Relaxed structures from a DFT study of Ni(CH3C(O)CHC(CH2)O)(acac) adsorbed on Ni/Si-terminated NiSi(111)

They can include metastable forms and reference structures, such as a clean host or a free molecule. Learned potentials proposed many of the starting structures, and made any amorphous part.

A slab (C10H13Ni57O4Si64), relaxed in rev-vdW-DF2 with the first 68 atoms held:
148
Lattice="12.7812 0 0 -2.3901 12.0786 0 0 0 25" pbc="T T F"
Si 12.391 1.375 6
Si 5.402 4.395 6
Si 11.195 7.415 6
Si 4.207 10.434 6
Ni 7.761 0.351 6.214
Ni 0.773 3.371 6.214
Ni 6.566 6.391 6.214
Ni -0.422 9.41 6.214
Si 2.795 2.331 6.349
Si 8.588 5.351 6.349
Si 1.6 8.37 6.349
Si 7.393 11.39 6.349
Si 8.068 2.721 6.425
Si 1.08 5.741 6.425
Si 6.873 8.76 6.425
Si -0.115 11.78 6.425
Ni 10.09 1.681 6.56
Ni 3.102 4.701 6.56
Ni 8.895 7.721 6.56
Ni 1.907 10.74 6.56
Si 5.46 0.657 6.774
Si 11.253 3.677 6.774
Si 4.265 6.697 6.774
Si 10.058 9.716 6.774
Ni 4.741 2.824 7.511
Ni 10.534 5.844 7.511
Ni 3.546 8.863 7.511
Ni 9.339 11.883 7.511
Ni 1.213 1.257 7.78
Ni 7.007 4.277 7.78
Ni 0.018 7.296 7.78
Ni 5.811 10.316 7.78
Si 7.483 0.404 8.517
Si 0.494 3.424 8.517
Si 6.288 6.443 8.517
Si -0.701 9.463 8.517
Ni 8.646 2.4 8.731
Ni 1.658 5.42 8.731
Ni 7.451 8.439 8.731
Ni 0.463 11.459 8.731
Si 10.668 1.36 8.866
Si 3.16 1.75 8.942
Si 3.68 4.379 8.866
Si 8.953 4.77 8.942
Si 9.473 7.399 8.866
Si 1.965 7.789 8.942
Si 2.485 10.419 8.866
Si 7.758 10.809 8.942
Ni 5.182 0.71 9.077
Ni 10.975 3.73 9.077
Ni 3.987 6.749 9.077
Ni 9.78 9.769 9.077
Si 6.345 2.706 9.291
Si -0.643 5.725 9.291
Si 5.15 8.745 9.291
Si -1.838 11.765 9.291
Ni -0.167 1.853 10.028
Ni 5.627 4.873 10.028
Ni -1.362 7.892 10.028
Ni 4.432 10.912 10.028
Ni 9.087 0.286 10.296
Ni 2.099 3.305 10.296
Ni 7.892 6.325 10.296
Ni 0.903 9.345 10.296
Si 8.368 2.453 11.033
Si 1.38 5.472 11.033
Si 7.173 8.492 11.033
Si 0.185 11.512 11.033
Ni 9.538 4.474 11.216
Ni 2.542 7.446 11.232
Ni 3.738 1.462 11.291
Ni 8.307 10.503 11.278
Si 5.732 0.362 11.414
Si 11.031 0.781 11.45
Si 11.569 3.421 11.394
Si 4.066 3.796 11.429
Si 4.582 6.418 11.415
Si 10.328 9.432 11.425
Si 9.824 6.839 11.497
Si 2.851 9.806 11.479
Ni 6.104 2.745 11.624
Ni -0.932 5.779 11.574
Ni 4.873 8.758 11.571
Ni -2.137 11.81 11.595
Si 1.446 1.715 11.758
Si 7.217 4.763 11.761
Si 0.252 7.778 11.79
Si 6.016 10.786 11.804
Ni -0.514 9.956 12.548
Ni 7.653 0.891 12.575
Ni 0.707 3.927 12.626
Ni 9.923 2.358 12.71
Ni 6.487 6.958 12.693
Ni 2.968 5.308 12.835
Ni 1.713 11.336 12.814
Ni 8.728 8.416 12.884
Si 9.325 4.494 13.535
Ni 4.518 3.337 13.637
Si 2.234 7.38 13.638
Ni 11.402 0.494 13.732
Si 3.321 1.291 13.658
Ni 10.368 6.582 13.727
Ni 3.359 9.474 13.718
Si 7.946 10.489 13.692
Ni 1.004 1.593 13.93
Si 11.838 2.799 13.942
Si -0.391 5.515 13.887
Si 4.933 5.664 13.895
Si 5.399 8.542 13.93
Ni 6.926 4.518 13.96
Ni -0.117 7.747 13.986
Si 10.692 8.92 14.04
Ni 5.662 10.796 14.003
Si -1.838 11.408 13.961
Si 3.632 11.807 13.964
Si 6.354 2.108 14.161
Si 1.136 9.6 14.243
Si 9.196 0.832 14.29
Si 2.321 3.557 14.256
Si 8.136 6.616 14.299
Ni 10.914 4.41 15.227
O 8.78 1.788 15.62
C 7.452 2.304 15.839
C 7.309 3.826 15.937
O 2.118 4.01 15.889
C 7.912 6.287 16.202
H 6.294 4.083 16.266
C 8.28 4.818 16.303
O 9.5 4.538 16.543
H 6.857 6.481 16.457
H 4.085 2.39 16.579
O -0.485 4.096 16.575
H 8.586 6.895 16.821
H 6.881 0.486 16.873
C 2.217 3.285 17.014
H 11.402 1.369 17.076
C 6.919 1.57 17.065
C -0.237 3.131 17.342
H 5.919 1.911 17.352
C 3.609 2.94 17.409
H 4.193 3.865 17.55
C 1.126 2.876 17.73
C 11.464 2.201 17.803
H 10.491 2.706 17.804
H 7.604 1.75 17.911
H 3.647 2.338 18.324
H 1.306 2.236 18.593
H 11.694 1.766 18.784

A slab (C10H13Ni57O4Si64), relaxed in rev-vdW-DF2 with the first 68 atoms held:
148
Lattice="12.7812 0 0 -2.3901 12.0786 0 0 0 25" pbc="T T F"
Si 12.391 1.375 6
Si 5.402 4.395 6
Si 11.195 7.415 6
Si 4.207 10.434 6
Ni 7.761 0.351 6.214
Ni 0.773 3.371 6.214
Ni 6.566 6.391 6.214
Ni -0.422 9.41 6.214
Si 2.795 2.331 6.349
Si 8.588 5.351 6.349
Si 1.6 8.37 6.349
Si 7.393 11.39 6.349
Si 8.068 2.721 6.425
Si 1.08 5.741 6.425
Si 6.873 8.76 6.425
Si -0.115 11.78 6.425
Ni 10.09 1.681 6.56
Ni 3.102 4.701 6.56
Ni 8.895 7.721 6.56
Ni 1.907 10.74 6.56
Si 5.46 0.657 6.774
Si 11.253 3.677 6.774
Si 4.265 6.697 6.774
Si 10.058 9.716 6.774
Ni 4.741 2.824 7.511
Ni 10.534 5.844 7.511
Ni 3.546 8.863 7.511
Ni 9.339 11.883 7.511
Ni 1.213 1.257 7.78
Ni 7.007 4.277 7.78
Ni 0.018 7.296 7.78
Ni 5.811 10.316 7.78
Si 7.483 0.404 8.517
Si 0.494 3.424 8.517
Si 6.288 6.443 8.517
Si -0.701 9.463 8.517
Ni 8.646 2.4 8.731
Ni 1.658 5.42 8.731
Ni 7.451 8.439 8.731
Ni 0.463 11.459 8.731
Si 10.668 1.36 8.866
Si 3.16 1.75 8.942
Si 3.68 4.379 8.866
Si 8.953 4.77 8.942
Si 9.473 7.399 8.866
Si 1.965 7.789 8.942
Si 2.485 10.419 8.866
Si 7.758 10.809 8.942
Ni 5.182 0.71 9.077
Ni 10.975 3.73 9.077
Ni 3.987 6.749 9.077
Ni 9.78 9.769 9.077
Si 6.345 2.706 9.291
Si -0.643 5.725 9.291
Si 5.15 8.745 9.291
Si -1.838 11.765 9.291
Ni -0.167 1.853 10.028
Ni 5.627 4.873 10.028
Ni -1.362 7.892 10.028
Ni 4.432 10.912 10.028
Ni 9.087 0.286 10.296
Ni 2.099 3.305 10.296
Ni 7.892 6.325 10.296
Ni 0.903 9.345 10.296
Si 8.368 2.453 11.033
Si 1.38 5.472 11.033
Si 7.173 8.492 11.033
Si 0.185 11.512 11.033
Ni 9.539 4.472 11.222
Ni 2.556 7.453 11.209
Ni 3.724 1.454 11.283
Ni 8.311 10.509 11.303
Si 5.721 0.362 11.407
Si 11.03 0.784 11.414
Si 11.565 3.439 11.362
Si 4.064 3.793 11.415
Si 4.603 6.43 11.399
Si 10.314 9.407 11.432
Si 9.852 6.807 11.544
Si 2.848 9.813 11.478
Ni 6.101 2.75 11.627
Ni -0.898 5.774 11.601
Ni 4.874 8.77 11.57
Ni -2.146 11.785 11.566
Si 1.431 1.71 11.837
Si 7.217 4.765 11.754
Si 0.262 7.772 11.773
Si 6.023 10.785 11.809
Ni -0.527 9.947 12.535
Ni 7.645 0.879 12.568
Ni 0.704 3.926 12.589
Ni 9.907 2.326 12.719
Ni 6.506 6.96 12.664
Ni 2.983 5.358 12.772
Ni 1.702 11.338 12.818
Ni 8.743 8.373 12.902
Si 9.25 4.473 13.522
Ni 4.536 3.402 13.628
Si 2.245 7.386 13.611
Ni 11.384 0.421 13.657
Si 3.372 1.345 13.652
Ni 3.33 9.481 13.714
Si 7.921 10.434 13.715
Si 11.873 2.742 13.792
Ni 10.428 6.455 13.808
Ni 6.891 4.56 13.945
Si 4.915 5.759 13.922
Ni -0.121 7.648 13.939
Si 5.33 8.48 13.944
Si -1.807 11.412 13.926
Si 10.713 8.852 14.041
Ni 5.638 10.755 14.006
Si 3.626 11.807 13.957
Ni 1.044 1.643 14.11
Si 6.341 2.139 14.107
Si 2.368 3.657 14.173
Si 1.094 9.544 14.224
Si 9.167 0.805 14.312
Si -0.287 5.329 14.269
Si 8.145 6.614 14.31
Ni 10.756 4.04 15.192
O 8.695 1.756 15.636
O 0.58 5.015 15.704
C 7.382 2.326 15.801
C 7.266 3.856 15.896
C 1.586 4.024 15.895
C 1.086 2.582 16.108
H 6.257 4.109 16.248
C 7.863 6.313 16.211
C 8.237 4.847 16.3
H 6.803 6.513 16.438
H 1.9 1.97 16.515
O 9.45 4.579 16.539
O 11.524 2.893 16.566
C -0.18 2.229 16.679
H 2.936 5.481 16.743
H 6.7 0.546 16.837
H 8.53 6.918 16.84
C 6.72 1.635 16.99
C 2.506 4.503 17.008
H 11.623 0.378 17.138
H 5.686 1.987 17.128
H 3.328 3.79 17.173
H 0.617 0.343 17.423
C 12.492 0.958 17.486
H 7.294 1.853 17.906
H 1.938 4.614 17.947
H 12.308 1.224 18.539

A slab (C10H13Ni57O4Si64), relaxed in rev-vdW-DF2 with the first 68 atoms held:
148
Lattice="12.7812 0 0 -2.3901 12.0786 0 0 0 25" pbc="T T F"
Si 12.391 1.375 6
Si 5.402 4.395 6
Si 11.195 7.415 6
Si 4.207 10.434 6
Ni 7.761 0.351 6.214
Ni 0.773 3.371 6.214
Ni 6.566 6.391 6.214
Ni -0.422 9.41 6.214
Si 2.795 2.331 6.349
Si 8.588 5.351 6.349
Si 1.6 8.37 6.349
Si 7.393 11.39 6.349
Si 8.068 2.721 6.425
Si 1.08 5.741 6.425
Si 6.873 8.76 6.425
Si -0.115 11.78 6.425
Ni 10.09 1.681 6.56
Ni 3.102 4.701 6.56
Ni 8.895 7.721 6.56
Ni 1.907 10.74 6.56
Si 5.46 0.657 6.774
Si 11.253 3.677 6.774
Si 4.265 6.697 6.774
Si 10.058 9.716 6.774
Ni 4.741 2.824 7.511
Ni 10.534 5.844 7.511
Ni 3.546 8.863 7.511
Ni 9.339 11.883 7.511
Ni 1.213 1.257 7.78
Ni 7.007 4.277 7.78
Ni 0.018 7.296 7.78
Ni 5.811 10.316 7.78
Si 7.483 0.404 8.517
Si 0.494 3.424 8.517
Si 6.288 6.443 8.517
Si -0.701 9.463 8.517
Ni 8.646 2.4 8.731
Ni 1.658 5.42 8.731
Ni 7.451 8.439 8.731
Ni 0.463 11.459 8.731
Si 10.668 1.36 8.866
Si 3.16 1.75 8.942
Si 3.68 4.379 8.866
Si 8.953 4.77 8.942
Si 9.473 7.399 8.866
Si 1.965 7.789 8.942
Si 2.485 10.419 8.866
Si 7.758 10.809 8.942
Ni 5.182 0.71 9.077
Ni 10.975 3.73 9.077
Ni 3.987 6.749 9.077
Ni 9.78 9.769 9.077
Si 6.345 2.706 9.291
Si -0.643 5.725 9.291
Si 5.15 8.745 9.291
Si -1.838 11.765 9.291
Ni -0.167 1.853 10.028
Ni 5.627 4.873 10.028
Ni -1.362 7.892 10.028
Ni 4.432 10.912 10.028
Ni 9.087 0.286 10.296
Ni 2.099 3.305 10.296
Ni 7.892 6.325 10.296
Ni 0.903 9.345 10.296
Si 8.368 2.453 11.033
Si 1.38 5.472 11.033
Si 7.173 8.492 11.033
Si 0.185 11.512 11.033
Ni 9.538 4.46 11.24
Ni 2.534 7.455 11.232
Ni 3.733 1.454 11.276
Ni 8.316 10.494 11.28
Si 5.745 0.36 11.424
Si 11.036 0.765 11.447
Si 11.557 3.399 11.404
Si 4.037 3.823 11.425
Si 4.574 6.415 11.434
Si 10.322 9.408 11.442
Si 9.825 6.819 11.505
Si 2.841 9.819 11.495
Ni 6.06 2.746 11.568
Ni -0.933 5.766 11.568
Ni 4.866 8.764 11.578
Ni -2.135 11.794 11.591
Si 7.233 4.743 11.714
Si 1.446 1.707 11.756
Si 0.243 7.78 11.791
Si 6.03 10.772 11.809
Ni 7.692 0.878 12.562
Ni 0.696 3.925 12.618
Ni -0.515 9.961 12.561
Ni 9.916 2.293 12.741
Ni 6.491 6.93 12.666
Ni 2.945 5.349 12.829
Ni 8.724 8.354 12.918
Ni 1.744 11.384 12.855
Ni 4.466 3.409 13.614
Si 9.29 4.367 13.588
Si 2.232 7.411 13.636
Ni 11.418 0.454 13.729
Si 3.311 1.329 13.657
Ni 10.344 6.507 13.737
Ni 3.356 9.505 13.727
Si 7.958 10.447 13.691
Ni 6.824 4.482 13.837
Ni 1.003 1.597 13.927
Si 6.324 2.235 13.889
Si 11.83 2.773 13.931
Si -0.37 5.529 13.863
Si 5.365 8.491 13.939
Si 4.889 5.749 13.977
Ni -0.123 7.756 13.989
Si 10.671 8.883 14.042
Ni 5.674 10.768 14.025
Si -1.815 11.404 13.962
Si 3.695 11.861 14.005
Si 2.299 3.581 14.249
Si 8.101 6.425 14.303
Si 1.131 9.619 14.253
Si 9.216 0.753 14.358
Ni 10.987 4.41 15.232
O 8.982 1.677 15.836
O 2.212 4.022 15.895
C 7.838 5.994 16.237
C 7.922 2.097 16.546
H 4.256 2.454 16.544
C 8.385 4.617 16.487
H 6.764 6.082 16.464
H 6.969 0.161 16.593
O -0.385 4.036 16.556
O 9.644 4.495 16.592
C 7.568 3.435 16.694
H 8.424 6.729 16.813
C 2.335 3.266 16.994
H 11.335 1.462 17.075
H 6.582 3.607 17.133
C 7.167 1.017 17.258
C -0.117 3.09 17.339
C 3.741 2.954 17.384
H 4.28 3.9 17.562
H 6.227 1.381 17.688
C 1.251 2.823 17.701
C 11.583 2.193 17.867
H 7.803 0.64 18.078
H 10.671 2.769 18.066
H 3.789 2.327 18.282
H 1.439 2.17 18.553
H 11.906 1.638 18.757
